Relaxed structures from a DFT study of interstitial O near the interface of amorphous SiO2 on amorphous InGaZnO4

They can include metastable forms and reference structures, such as a clean host or a free molecule. Learned potentials proposed many of the starting structures, and made any amorphous part.

A periodic cell (Ga20In20O151Si35Zn20, charge +1, net moment 1 μB), relaxed in r2SCAN:
246
Lattice="11 0 0 0 11 0 0 0 26.3236" pbc="T T T"
O 4.762 10.299 0.02
Si 9.315 10.108 0.118
O 7.625 9.978 0.176
O 6.729 1.912 0.411
Zn 0.469 5.775 0.538
O 1.557 7.481 0.48
O 9.739 0.564 0.551
Zn 8.851 2.192 0.647
O 4.662 3.775 0.558
Ga 6.279 0.174 0.693
O 2.221 2.522 0.683
O 2.115 10.431 0.768
In 5.416 5.81 0.896
O 9.562 6.027 0.957
O 6.631 7.492 1.151
O 10 9.028 1.155
Ga 0.915 8.707 1.836
In 8.627 7.556 1.869
Zn 3.023 3.893 1.951
In 1.924 1.024 2.125
O 9.03 3.297 2.224
O 1.095 4.75 2.163
O 6.018 10.799 2.459
O 4.34 5.416 2.675
Zn 4.618 9.373 2.667
O 2.746 8.448 2.797
Ga 10.701 3.663 2.861
O 10.995 7.501 3.071
O 0.751 10.218 3.078
O 0.399 1.994 3.159
O 6.003 2.849 3.182
O 3.484 10.94 3.3
O 3.101 2.556 3.442
Zn 7.866 2.518 3.5
Zn 3.707 6.997 3.732
O 8.168 8.527 3.653
Ga 5.587 4.53 3.783
Zn 0.884 5.949 3.838
Zn 7.371 10.248 3.766
O 7.054 5.629 3.947
In 4.983 1.228 3.97
Ga 2.257 9.812 4.098
O 8.515 0.802 4.202
O 5.152 8.24 4.274
In 10.598 0.513 4.383
O 10.436 4.633 4.481
In 9.968 8.17 4.771
O 2.459 6.172 4.942
Zn 6.847 7.404 4.904
Ga 2.517 2.212 5.177
O 6.134 10.861 5.222
O 1.612 0.61 5.373
In 8.461 4.928 5.383
O 4.818 4.575 5.459
O 7.346 3.123 5.604
O 2.608 9.067 5.698
O 10.396 9.922 5.721
O 10.328 2.327 5.774
O 4.207 1.827 5.892
O 8.613 6.968 5.869
Zn 4.992 9.287 5.994
O 0.21 7.05 6.108
In 7.651 1.058 6.247
O 1.953 3.623 6.301
Ga 3.235 5.034 6.292
Zn 0.081 4.062 6.471
Ga 1.909 7.568 6.53
O 9.831 1.551 6.754
Ga 5.695 3.555 6.769
O 6.212 7.939 6.966
In 1.92 10.55 7.241
O 9.492 4.84 7.304
O 3.038 6.432 7.452
Ga 9.977 6.726 7.496
O 6.112 1.848 7.596
Zn 9.933 9.989 7.624
O 4.227 10.153 7.568
O 8.018 10.555 7.611
Ga 4.469 0.975 7.66
O 6.645 4.947 7.667
O 4.053 3.929 7.918
Ga 7.475 8.828 7.963
O 2.706 1.295 8.181
O 1.576 8.676 8.169
O 9.217 8.215 8.285
Ga 2.416 3.073 8.448
Zn 5.67 6.613 8.406
O 0.256 0.052 8.53
O 8.494 2.268 8.571
O 0.556 3.321 8.72
Ga 7.943 4.05 8.667
O 0.372 6.226 8.741
Zn 10.319 1.714 8.96
Ga 6.81 1.455 9.395
In 2.292 7.007 9.411
O 4.352 7.635 9.504
Ga 10.778 4.768 9.634
O 5.011 0.726 9.658
O 6.816 9.024 9.682
In 4.745 9.62 9.752
O 6.601 3.292 9.937
Zn 4.834 4.119 9.881
O 8.949 4.947 9.94
Zn 0.895 9.654 9.985
O 3.115 3.045 10.246
O 6.26 6.069 10.448
O 3.46 5.574 10.583
O 2.833 10.126 10.737
O 7.636 0.664 10.833
O 10.297 10.328 10.899
In 3.14 1.132 10.98
In 8.343 9.613 10.966
O 1.365 8.015 11.089
O 9.79 2.43 11.312
O 0.522 4.984 11.307
Ga 7.912 5.843 11.253
Ga 4.765 6.732 11.338
Zn 2.351 4.285 11.533
O 8.941 7.306 11.684
In 7.737 2.591 11.817
Ga 10.6 0.849 11.933
O 1.275 1.604 11.97
O 4.752 8.503 12.044
O 5.7 2.486 12.346
In 0.144 6.909 12.371
Zn 10.541 3.817 12.543
O 7.634 4.586 12.574
In 2.694 8.943 12.732
O 7.582 9.472 12.9
O 3.59 1.093 13.055
O 4.573 5.706 13.072
O 2.196 6.865 13.377
O 9.904 0.027 13.475
Si 5.095 1.517 13.536
O 2.449 4.174 13.458
Ga 5.745 9.177 13.542
O 10.234 5.473 13.621
Zn 8.507 7.875 13.587
O 5.914 0.118 13.662
O 10.409 8.366 13.73
O 1.353 10.159 13.752
Zn 7.882 0.167 13.883
In 5.961 4.194 13.887
Si 3.122 5.625 13.898
In 1.916 2.063 13.995
O 8.213 2.085 13.988
O 10.834 2.662 14.064
Si 10.836 9.858 14.186
O 6.601 7.697 14.379
O 4.063 9.202 14.51
O 5.074 2.521 14.776
Si 9.469 2.539 14.946
Si 9.758 5.443 15.169
O 8.637 6.628 15.378
O 9.101 4.012 15.518
O 6.363 5.249 15.539
O 3.425 5.65 15.483
Si 6.98 6.694 15.611
O 10.386 9.998 15.751
O 2.075 2.029 15.973
O 0.031 5.699 16.113
Si 4.042 9.686 16.077
O 9.748 1.54 16.18
O 5.378 10.579 16.259
O 7.894 10.791 16.395
O 2.733 10.525 16.486
Si 9.506 0.012 16.65
Si 3.583 5.115 17.013
O 6.639 7.386 17.025
Si 2.45 1.005 17.133
O 4.38 3.735 17.058
O 4.211 8.457 17.098
Si 6.51 0.184 17.215
O 6.301 1.779 17.372
O 2.079 4.953 17.616
Si 0.57 5.533 17.617
Si 4.953 2.521 17.928
Si 5.254 7.494 17.869
O 3.773 1.413 17.998
O 4.446 6.107 17.968
O 1.24 0.92 18.201
O 9.871 10.794 18.195
O 0.572 7.025 18.256
O 10.574 4.581 18.477
O 6.501 10.517 18.69
Si 10.895 0.732 19.048
O 10.064 2.103 19.276
O 5.747 8.073 19.309
O 5.362 3.082 19.401
O 2.614 8.123 19.58
Si 1.164 7.407 19.696
Si 10.338 3.612 19.75
Si 5.888 9.604 19.871
O 4.363 9.979 20.294
O 3.133 4.029 20.392
O 0.257 0.062 20.463
O 1.349 6.052 20.547
O 0.178 8.426 20.475
Si 4.712 3.86 20.642
O 0.66 3.539 20.665
O 9.121 4.155 20.701
O 5.281 5.369 20.841
Si 3.348 8.848 20.837
Si 1.789 4.595 21.058
O 6.745 9.773 21.224
Si 0.621 9.749 21.315
O 4.073 7.682 21.723
O 2.198 9.613 21.678
O 4.955 3.027 22.009
Si 5.038 6.423 22.043
Si 8.828 3.982 22.28
O 6.51 6.967 22.399
O 7.534 3.063 22.528
O 1.949 4.724 22.656
O 10.855 9.825 22.716
Si 6.769 10.376 22.746
O 6.083 0.841 22.83
O 8.924 8.056 22.878
Si 6.105 2.438 22.972
O 10.154 3.41 23.005
O 8.56 5.42 23.062
O 8.349 10.627 23.064
Si 7.865 6.903 23.229
O 4.402 5.585 23.31
Si 9.455 9.51 23.406
O 6.111 9.381 23.817
Si 2.952 5.062 23.857
O 5.776 2.87 24.507
Si 10.586 3.42 24.57
O 3.006 3.694 24.743
O 2.377 6.333 24.703
O 0.764 2.342 24.804
O 7.571 6.942 24.838
O 2.844 9.079 25.035
O 9.72 9.514 24.994
O 3.013 0.918 25.084
O 10.924 4.918 25.146
O 9.165 3.151 25.348
Si 2.283 2.372 25.385
In 8.722 5.263 25.586
In 6.184 8.468 25.617
Si 2.764 7.571 25.671
Si 3.164 10.47 25.849
Si 5.96 3.221 26.071
O 4.313 7.288 26.169
O 6.896 4.558 26.287

A periodic cell (Ga20In20O151Si35Zn20, charge +2), relaxed in r2SCAN:
246
Lattice="11 0 0 0 11 0 0 0 26.3236" pbc="T T T"
Si 9.268 10.126 0.107
O 4.633 10.29 0.138
O 7.572 10.002 0.165
O 6.669 1.924 0.381
O 4.596 3.789 0.544
Zn 0.431 5.779 0.537
O 1.508 7.473 0.511
Ga 6.204 0.191 0.645
O 9.697 0.577 0.556
Zn 8.785 2.193 0.609
O 2.107 2.542 0.73
O 1.951 10.424 0.823
In 5.368 5.826 0.883
O 9.53 6.016 0.986
O 6.621 7.489 1.14
O 9.953 9.05 1.152
Ga 0.841 8.763 1.837
In 8.614 7.551 1.9
Zn 2.985 3.908 1.952
In 1.783 1.049 2.174
O 9.01 3.297 2.184
O 1.04 4.786 2.209
O 5.972 10.887 2.432
Zn 4.555 9.434 2.602
O 4.276 5.451 2.654
O 2.631 8.487 2.794
Ga 10.641 3.702 2.872
O 5.935 2.926 3.105
O 10.877 7.56 3.095
O 0.627 10.264 3.227
O 0.38 2.081 3.345
O 3.41 10.97 3.278
O 3.082 2.563 3.44
Zn 7.793 2.622 3.46
O 8.114 8.609 3.639
Zn 7.379 10.351 3.641
Zn 3.629 7.027 3.676
Ga 5.561 4.602 3.758
Zn 0.783 6.014 3.845
In 4.911 1.298 3.886
O 7.024 5.725 3.903
Ga 2.211 9.831 4.096
O 8.485 0.925 4.221
O 5.069 8.28 4.195
O 10.312 4.634 4.509
In 10.586 0.662 4.628
Zn 6.801 7.51 4.83
In 9.909 8.345 4.786
O 2.369 6.274 4.942
O 6.043 10.85 5.121
Ga 2.513 2.268 5.189
O 4.793 4.706 5.422
In 8.345 5.016 5.415
O 1.627 0.667 5.49
O 7.198 3.201 5.493
O 2.619 9.154 5.714
O 4.229 1.898 5.915
O 8.597 7.049 5.875
Zn 4.888 9.325 5.921
O 9.987 10.105 5.853
In 7.469 0.996 6.116
O 1.88 3.713 6.148
O 0.189 7.277 6.111
Ga 3.167 5.07 6.233
Zn 0.009 4.024 6.335
O 10.512 2.064 6.484
Ga 1.933 7.635 6.504
Ga 5.63 3.579 6.708
O 9.159 2.261 6.863
O 6.181 8.04 6.893
O 9.507 4.923 7.291
In 2.003 10.639 7.334
O 3.148 6.533 7.391
Ga 9.956 6.84 7.45
O 6.176 1.898 7.588
O 6.654 4.955 7.62
O 4.225 10.203 7.561
Ga 4.531 1.01 7.697
O 4.029 4.06 7.784
Zn 9.863 10.174 7.794
O 7.803 10.771 7.858
Zn 5.362 6.528 8.023
Ga 7.412 8.858 7.997
O 1.651 8.739 8.207
O 9.019 2.393 8.309
O 9.183 8.351 8.26
O 2.82 1.394 8.385
O 0.318 0.126 8.59
Ga 8.021 4.127 8.592
Ga 2.663 3.222 8.656
O 0.366 6.363 8.705
O 0.833 3.46 8.931
Ga 6.967 1.075 9.267
Zn 10.759 1.83 9.299
In 2.324 7.063 9.4
O 4.489 7.506 9.473
O 5.149 0.615 9.645
Ga 10.848 4.903 9.619
O 6.854 8.918 9.746
O 7.035 2.978 9.807
In 4.805 9.51 9.799
O 9 4.967 9.913
Zn 0.954 9.607 10.003
O 3.475 3.104 10.399
Zn 5.353 3.731 10.556
O 6.175 5.584 10.707
O 3.214 5.736 10.716
O 2.931 10.07 10.728
O 7.817 0.478 10.778
In 3.211 1.09 10.893
O 10.364 10.19 10.925
In 8.431 9.405 11.043
O 1.407 8.021 11.147
O 9.932 2.291 11.166
O 0.496 4.975 11.339
Ga 7.943 5.709 11.303
Ga 4.742 6.603 11.318
Zn 2.352 4.269 11.551
O 8.858 7.239 11.71
In 7.887 2.346 11.772
Ga 10.695 0.712 11.94
O 1.348 1.525 11.861
O 4.815 8.391 12.021
O 5.78 2.47 12.175
Zn 10.447 3.818 12.498
In 0.304 6.847 12.464
O 7.878 4.359 12.573
In 2.762 8.892 12.738
O 3.644 1.138 12.978
O 7.651 9.394 12.995
O 4.63 5.558 13.089
Si 5.167 1.503 13.412
O 2.289 6.822 13.435
O 5.953 0.089 13.498
O 2.442 4.13 13.479
Ga 5.804 9.089 13.519
O 9.95 10.965 13.477
O 10.261 5.462 13.64
Zn 8.564 7.772 13.649
O 10.46 8.309 13.724
O 1.398 10.121 13.735
In 1.948 2.033 13.934
O 10.844 2.593 13.939
In 6.157 4.169 13.901
Si 3.188 5.543 13.927
Zn 7.891 0.064 14.008
O 8.254 1.979 13.955
Si 10.887 9.802 14.188
O 6.619 7.597 14.405
O 4.131 9.174 14.478
O 5.249 2.489 14.657
Si 9.521 2.465 14.891
Si 9.805 5.384 15.189
O 8.686 6.572 15.421
O 9.148 3.934 15.467
O 3.478 5.604 15.507
O 6.446 5.176 15.593
Si 7.026 6.638 15.661
O 10.416 9.926 15.749
O 2.12 1.962 15.91
O 9.833 1.478 16.122
O 0.085 5.619 16.116
Si 4.102 9.65 16.054
O 5.434 10.562 16.199
O 7.93 10.787 16.357
O 2.782 10.471 16.457
Si 9.554 10.967 16.634
O 4.409 3.681 17.032
Si 3.618 5.069 17.034
Si 2.476 0.953 17.093
O 6.692 7.334 17.069
O 4.286 8.424 17.073
Si 6.535 0.154 17.205
O 6.319 1.745 17.386
O 2.116 4.915 17.639
Si 0.605 5.491 17.634
Si 4.963 2.482 17.936
Si 5.292 7.454 17.889
O 3.787 1.368 17.973
O 4.484 6.065 17.98
O 1.246 0.873 18.139
O 0.582 6.994 18.241
O 9.882 10.764 18.183
O 10.592 4.551 18.48
O 6.507 10.459 18.663
Si 10.919 0.707 19.023
O 10.088 2.076 19.241
O 5.756 8.04 19.332
O 5.335 3.064 19.406
O 2.602 8.093 19.574
Si 10.338 3.579 19.748
Si 1.145 7.389 19.692
Si 5.878 9.58 19.873
O 4.346 9.95 20.269
O 0.288 0.053 20.439
O 3.111 4.048 20.388
O 0.16 8.421 20.455
Si 4.684 3.852 20.645
O 1.302 6.037 20.554
O 0.648 3.513 20.681
O 9.1 4.108 20.675
Si 3.332 8.823 20.831
O 5.278 5.349 20.867
Si 1.762 4.588 21.069
O 6.711 9.78 21.236
Si 0.61 9.736 21.305
O 4.046 7.659 21.725
O 2.183 9.585 21.678
O 4.902 3.007 22.006
Si 5.011 6.406 22.063
Si 8.794 3.975 22.257
O 6.468 6.98 22.43
O 7.488 3.074 22.515
O 1.92 4.719 22.666
O 10.824 9.832 22.695
O 6.05 0.848 22.847
Si 6.734 10.385 22.758
O 8.893 8.067 22.868
Si 6.064 2.446 22.969
O 10.115 3.406 22.996
O 8.54 5.426 23.01
O 8.315 10.633 23.067
Si 7.851 6.898 23.213
O 4.365 5.572 23.332
Si 9.427 9.519 23.395
O 6.062 9.412 23.847
Si 2.91 5.054 23.877
O 5.72 2.9 24.494
Si 10.524 3.423 24.563
O 2.337 6.326 24.727
O 0.687 2.335 24.829
O 2.93 3.687 24.774
O 7.57 6.933 24.828
O 9.685 9.53 24.988
O 2.749 9.088 25.087
O 2.924 0.916 25.169
O 10.869 4.915 25.156
O 9.091 3.164 25.323
Si 2.196 2.378 25.427
In 8.679 5.268 25.611
In 6.18 8.445 25.608
Si 2.708 7.568 25.696
Si 3.047 10.464 25.922
Si 5.898 3.241 26.058
O 4.271 7.312 26.177
O 6.841 4.569 26.294

A periodic cell (Ga20In20O151Si35Zn20, charge +2), relaxed in r2SCAN:
246
Lattice="11 0 0 0 11 0 0 0 26.3236" pbc="T T T"
Si 9.264 10.141 0.101
O 7.568 10.008 0.165
O 4.626 10.298 0.161
O 6.669 1.935 0.381
O 9.685 0.593 0.548
O 4.6 3.799 0.548
Zn 0.433 5.785 0.53
O 1.512 7.479 0.512
Ga 6.205 0.202 0.643
Zn 8.781 2.213 0.626
O 2.129 2.543 0.741
O 1.94 10.429 0.823
In 5.381 5.829 0.89
O 9.533 6.029 0.98
O 6.629 7.496 1.145
O 9.958 9.071 1.147
Ga 0.848 8.787 1.821
In 8.627 7.569 1.897
Zn 2.993 3.917 1.963
In 1.792 1.056 2.183
O 9.01 3.317 2.203
O 1.04 4.789 2.2
O 5.984 10.903 2.432
Zn 4.569 9.454 2.587
O 4.297 5.451 2.669
O 2.652 8.508 2.773
Ga 10.65 3.705 2.881
O 5.942 2.935 3.113
O 10.88 7.581 3.085
O 0.644 10.271 3.232
O 0.378 2.079 3.331
O 3.418 10.993 3.279
O 3.085 2.602 3.485
Zn 7.803 2.628 3.483
Zn 3.648 7.051 3.642
O 8.126 8.612 3.645
Zn 7.389 10.352 3.636
Ga 5.57 4.602 3.785
Zn 0.768 6.028 3.822
In 4.928 1.306 3.895
O 7.026 5.723 3.941
Ga 2.23 9.83 4.089
O 8.506 0.919 4.22
O 5.082 8.294 4.19
O 10.36 4.62 4.54
In 10.608 0.668 4.633
Zn 6.814 7.513 4.845
In 9.924 8.355 4.79
O 2.373 6.277 4.88
O 6.056 10.853 5.117
Ga 2.56 2.28 5.237
In 8.368 5.014 5.438
O 1.65 0.694 5.496
O 7.216 3.198 5.492
O 4.794 4.689 5.463
O 2.62 9.154 5.708
O 4.28 1.928 5.931
O 8.621 7.052 5.877
Zn 4.903 9.326 5.922
O 10.035 10.107 5.864
In 7.501 0.98 6.114
Ga 3.164 5.144 6.148
O 0.205 7.263 6.101
O 1.986 3.705 6.318
Zn 0.065 4.023 6.378
O 10.543 2.07 6.48
Ga 1.921 7.666 6.545
Ga 5.662 3.57 6.733
O 9.188 2.268 6.857
O 6.201 8.033 6.892
O 9.545 4.924 7.296
In 2.009 10.65 7.335
O 3.103 6.49 7.388
Ga 9.97 6.847 7.452
O 4.235 10.206 7.549
O 6.219 1.867 7.577
O 6.728 4.972 7.583
Ga 4.549 1.012 7.706
Zn 9.879 10.179 7.811
O 7.836 10.762 7.849
O 4.243 4.009 8.026
Ga 7.428 8.869 7.992
Zn 5.462 6.532 8.098
O 1.658 8.746 8.201
O 2.82 1.407 8.319
O 9.039 2.388 8.305
O 9.195 8.352 8.261
O 0.333 0.135 8.604
Ga 2.644 3.228 8.586
Ga 8.068 4.123 8.58
O 0.368 6.381 8.715
O 0.812 3.471 8.901
Ga 6.963 1.094 9.262
Zn 10.765 1.834 9.333
In 2.32 7.069 9.412
O 4.463 7.532 9.441
O 5.14 0.63 9.629
Ga 10.856 4.913 9.621
O 6.846 8.929 9.733
O 6.995 3.019 9.768
In 4.797 9.524 9.796
O 9.01 4.97 9.914
Zn 0.96 9.642 10.029
Zn 5.218 3.891 10.066
O 3.401 3.096 10.376
O 6.163 5.659 10.582
O 3.244 5.716 10.68
O 2.922 10.097 10.719
O 7.807 0.503 10.766
In 3.22 1.114 10.923
O 10.35 10.216 10.925
In 8.422 9.421 11.035
O 1.402 8.031 11.144
O 9.894 2.31 11.171
O 0.508 4.984 11.337
Ga 7.911 5.727 11.266
Ga 4.737 6.613 11.325
Zn 2.362 4.271 11.55
In 7.813 2.395 11.748
O 8.844 7.246 11.687
O 1.326 1.532 11.864
Ga 10.663 0.738 11.958
O 4.797 8.406 12.009
O 5.746 2.432 12.199
Zn 10.445 3.817 12.485
O 7.812 4.399 12.544
In 0.281 6.854 12.456
In 2.747 8.907 12.745
O 3.619 1.092 13.006
O 7.634 9.396 12.974
O 4.608 5.595 13.073
Si 5.145 1.482 13.431
O 2.264 6.832 13.426
O 5.932 0.066 13.538
O 2.441 4.139 13.478
Ga 5.787 9.094 13.52
O 9.925 10.963 13.481
O 10.244 5.454 13.625
Zn 8.536 7.769 13.63
O 10.433 8.308 13.716
O 1.371 10.118 13.737
In 6.085 4.14 13.845
In 1.938 2.04 13.939
O 8.238 1.993 13.934
O 10.83 2.588 13.931
Si 3.17 5.561 13.921
Zn 7.877 0.077 13.98
Si 10.861 9.797 14.188
O 6.597 7.598 14.385
O 4.108 9.163 14.482
O 5.192 2.475 14.677
Si 9.502 2.464 14.878
Si 9.781 5.382 15.175
O 8.655 6.563 15.397
O 9.139 3.931 15.464
O 6.415 5.157 15.534
O 3.462 5.618 15.501
Si 6.993 6.617 15.629
O 10.393 9.918 15.749
O 2.089 1.968 15.915
O 9.812 1.473 16.108
O 0.054 5.633 16.11
Si 4.079 9.647 16.056
O 5.41 10.556 16.211
O 7.909 10.784 16.358
O 2.761 10.474 16.453
Si 9.531 10.966 16.628
O 4.386 3.686 17.028
Si 3.595 5.073 17.027
O 6.658 7.303 17.042
Si 2.457 0.956 17.092
O 4.259 8.42 17.075
Si 6.518 0.155 17.204
O 6.301 1.746 17.381
O 2.09 4.915 17.624
Si 0.581 5.494 17.625
Si 4.945 2.485 17.926
Si 5.271 7.447 17.878
O 3.77 1.371 17.969
O 4.455 6.064 17.984
O 1.233 0.873 18.144
O 0.564 6.993 18.242
O 9.865 10.769 18.179
O 10.574 4.553 18.478
O 6.498 10.467 18.667
Si 10.902 0.709 19.02
O 10.074 2.079 19.242
O 5.752 8.039 19.316
O 5.32 3.068 19.398
O 2.587 8.088 19.573
Si 10.328 3.581 19.747
Si 1.129 7.388 19.692
Si 5.867 9.577 19.865
O 4.333 9.945 20.258
O 0.269 0.053 20.438
O 3.102 4.056 20.391
O 0.146 8.422 20.454
Si 4.677 3.856 20.639
O 1.286 6.04 20.56
O 0.639 3.515 20.679
O 9.094 4.11 20.682
Si 3.32 8.821 20.824
O 5.274 5.353 20.861
Si 1.752 4.59 21.07
O 6.691 9.772 21.236
Si 0.599 9.738 21.3
O 4.04 7.661 21.721
O 2.173 9.586 21.671
O 4.902 3.012 22
Si 5.005 6.408 22.056
Si 8.792 3.974 22.264
O 6.463 6.979 22.429
O 7.486 3.072 22.524
O 1.911 4.718 22.67
O 10.817 9.835 22.694
O 6.039 0.849 22.844
Si 6.72 10.384 22.755
O 8.889 8.067 22.866
Si 6.058 2.447 22.966
O 10.113 3.403 23.004
O 8.536 5.425 23.018
O 8.303 10.632 23.06
Si 7.846 6.899 23.211
O 4.359 5.573 23.326
Si 9.419 9.522 23.39
Si 2.908 5.056 23.875
O 6.05 9.418 23.853
O 5.71 2.9 24.493
Si 10.526 3.428 24.57
O 2.342 6.329 24.73
O 0.689 2.342 24.848
O 2.931 3.691 24.778
O 7.567 6.94 24.827
O 9.676 9.538 24.983
O 2.756 9.091 25.092
O 2.925 0.919 25.174
O 10.872 4.924 25.152
O 9.095 3.174 25.336
Si 2.202 2.383 25.435
In 8.682 5.278 25.605
In 6.184 8.446 25.61
Si 2.715 7.57 25.699
Si 3.045 10.468 25.927
Si 5.896 3.249 26.054
O 4.276 7.313 26.185
O 6.843 4.575 26.286

A periodic cell (Ga20In20O151Si35Zn20, charge +2), relaxed in r2SCAN:
246
Lattice="11 0 0 0 11 0 0 0 26.3236" pbc="T T T"
Si 9.336 10.086 0.123
O 4.749 10.258 0.098
O 7.643 9.948 0.177
O 6.73 1.879 0.402
Zn 0.439 5.752 0.546
O 1.557 7.436 0.491
O 9.762 0.536 0.578
Zn 8.837 2.147 0.592
O 4.659 3.734 0.552
Ga 6.302 0.14 0.715
O 2.171 2.486 0.684
O 2.078 10.383 0.773
In 5.42 5.783 0.872
O 9.529 6.012 0.968
O 6.587 7.503 1.174
O 10.015 8.999 1.158
In 8.595 7.572 1.839
Ga 0.928 8.687 1.834
Zn 3.035 3.846 1.907
In 1.919 0.981 2.127
O 9.063 3.194 2.207
O 1.057 4.679 2.16
O 6.107 10.799 2.494
O 4.334 5.384 2.644
Zn 4.691 9.346 2.622
O 2.753 8.42 2.791
Ga 10.706 3.56 2.871
O 0.009 7.461 3.077
O 0.753 10.193 3.095
O 6.029 2.833 3.207
O 3.552 10.898 3.225
O 0.514 1.985 3.349
O 3.165 2.521 3.391
Zn 7.875 2.467 3.488
O 8.184 8.564 3.644
Zn 3.727 6.966 3.659
Ga 5.559 4.507 3.773
Zn 0.799 5.845 3.791
O 7.015 5.63 3.929
Zn 7.432 10.307 3.857
In 5.012 1.196 3.982
Ga 2.31 9.81 4.07
O 8.597 0.846 4.319
O 5.152 8.233 4.26
In 10.667 0.484 4.52
O 10.392 4.46 4.535
In 9.979 8.202 4.734
O 2.453 6.032 4.843
Zn 6.851 7.419 4.86
Ga 2.501 2.2 5.089
O 1.81 0.478 5.27
In 8.444 4.945 5.323
O 6.192 10.92 5.284
O 4.76 4.559 5.444
O 7.343 3.147 5.637
O 2.622 8.944 5.662
O 8.615 6.978 5.827
O 10.6 9.838 5.796
O 4.182 1.856 5.884
Zn 5.089 9.334 5.967
O 0.177 7.014 6.056
Ga 1.94 7.335 6.144
O 10.261 1.79 6.322
O 1.826 3.522 6.254
Ga 3.165 4.899 6.337
In 7.823 1.18 6.396
Zn 10.877 3.733 6.516
Ga 5.665 3.532 6.715
O 6.23 7.975 6.957
In 2.042 10.442 7.126
O 0.29 1.234 7.232
O 9.409 4.836 7.293
O 2.917 6.426 7.388
Ga 9.94 6.697 7.435
O 4.223 10.163 7.534
O 8.222 10.501 7.476
Ga 4.405 1 7.633
O 6.041 1.854 7.603
O 6.506 4.973 7.664
Zn 10.128 9.758 7.698
O 3.906 3.875 7.878
Ga 7.503 8.884 7.918
O 2.634 1.205 8.226
O 9.17 8.131 8.316
O 10.744 0.577 8.363
O 8.373 2.344 8.392
Zn 5.664 6.689 8.39
O 1.212 9.043 8.37
Ga 2.277 2.989 8.466
Ga 7.882 4.139 8.597
O 0.328 6.327 8.73
O 0.46 3.393 8.77
In 2.227 7.117 9.31
Ga 6.694 1.58 9.401
Zn 9.959 2.003 9.432
O 4.278 7.716 9.426
Ga 10.757 4.885 9.638
O 6.826 9.175 9.627
O 4.959 0.765 9.691
Zn 4.742 4.157 9.78
In 4.749 9.663 9.792
O 6.535 3.39 9.936
O 8.914 4.931 9.938
O 3.057 3.059 10.23
Zn 0.979 9.692 10.218
O 6.27 6.223 10.403
O 3.447 5.623 10.503
O 7.682 0.803 10.742
O 10.333 10.538 10.747
O 2.858 10.175 10.847
In 8.356 9.749 10.913
In 3.188 1.189 11.055
O 1.418 7.996 11.129
Ga 7.898 5.903 11.22
O 9.774 2.467 11.348
O 0.507 5.034 11.312
Ga 4.736 6.756 11.303
Zn 2.349 4.35 11.495
O 8.977 7.33 11.658
In 7.682 2.66 11.845
Ga 10.652 0.906 12.017
O 1.297 1.679 12.004
O 4.766 8.523 12.017
O 5.651 2.48 12.33
In 0.149 6.927 12.396
Zn 10.574 3.875 12.572
O 7.575 4.652 12.552
In 2.725 8.945 12.79
O 7.586 9.531 12.826
O 4.539 5.742 13.04
O 3.582 1.114 13.137
O 9.881 0.001 13.439
O 2.423 4.215 13.43
O 2.175 6.9 13.432
Zn 8.498 7.914 13.527
Ga 5.76 9.204 13.516
Si 5.1 1.543 13.568
O 10.214 5.501 13.635
O 5.92 0.14 13.676
O 10.393 8.376 13.738
O 1.33 10.174 13.716
Zn 7.876 0.177 13.934
In 5.929 4.263 13.894
Si 3.106 5.652 13.902
In 1.93 2.141 14.039
O 8.209 2.104 13.966
O 10.81 2.65 14.039
Si 10.831 9.863 14.19
O 6.651 7.751 14.348
O 4.086 9.207 14.509
O 5.12 2.569 14.788
Si 9.449 2.565 14.944
Si 9.751 5.475 15.191
O 8.648 6.666 15.411
O 9.088 4.036 15.508
O 6.356 5.322 15.528
O 3.446 5.628 15.474
Si 6.996 6.756 15.61
O 10.389 10.03 15.746
O 2.062 2.093 16.011
O 0.042 5.699 16.114
Si 4.041 9.711 16.079
O 9.732 1.559 16.166
O 5.385 10.588 16.259
O 2.736 10.578 16.434
O 7.892 10.805 16.374
Si 9.502 0.032 16.652
Si 3.597 5.117 17.018
O 6.615 7.471 16.998
Si 2.449 1.033 17.141
O 4.402 3.742 17.067
O 4.174 8.489 17.11
Si 6.512 0.186 17.225
O 6.306 1.781 17.38
O 2.091 4.957 17.609
Si 0.582 5.536 17.623
Si 4.963 2.527 17.944
O 4.458 6.126 17.949
Si 5.239 7.528 17.865
O 3.777 1.423 18.002
O 1.235 0.91 18.197
O 9.86 10.807 18.193
O 0.589 7.027 18.259
O 10.58 4.583 18.471
O 6.508 10.514 18.693
Si 10.891 0.738 19.053
O 10.06 2.109 19.267
O 5.741 8.08 19.309
O 5.374 3.086 19.413
O 2.625 8.118 19.595
Si 10.338 3.617 19.747
Si 1.173 7.404 19.706
Si 5.892 9.605 19.884
O 4.369 9.981 20.309
O 3.134 4.027 20.38
O 0.251 0.063 20.463
O 0.183 8.425 20.475
Si 4.711 3.864 20.649
O 1.35 6.046 20.555
O 0.663 3.532 20.654
O 9.123 4.167 20.696
O 5.274 5.375 20.851
Si 3.351 8.85 20.854
Si 1.791 4.585 21.055
O 6.753 9.763 21.234
Si 0.619 9.749 21.315
O 4.071 7.685 21.746
O 2.195 9.62 21.683
O 4.948 3.029 22.015
Si 5.029 6.42 22.06
Si 8.827 3.98 22.274
O 6.5 6.963 22.424
O 7.533 3.058 22.511
O 1.951 4.691 22.655
O 10.845 9.824 22.711
O 6.081 0.837 22.816
Si 6.762 10.37 22.755
O 8.919 8.046 22.898
Si 6.106 2.433 22.962
O 10.157 3.406 22.99
O 8.554 5.408 23.078
O 8.338 10.613 23.096
Si 7.86 6.892 23.245
O 4.394 5.569 23.322
Si 9.455 9.501 23.415
O 6.079 9.393 23.83
Si 2.947 5.03 23.86
O 5.784 2.86 24.501
Si 10.581 3.393 24.555
O 2.36 6.296 24.706
O 0.754 2.307 24.787
O 2.995 3.659 24.751
O 7.562 6.927 24.857
O 9.748 9.504 25
O 3.014 0.882 25.115
O 2.849 9.044 25.052
O 10.912 4.884 25.16
O 9.149 3.121 25.317
Si 2.267 2.335 25.383
In 8.719 5.236 25.58
In 6.167 8.452 25.61
Si 2.756 7.529 25.672
Si 3.156 10.431 25.875
Si 5.96 3.189 26.066
O 4.311 7.247 26.155
O 6.898 4.524 26.302
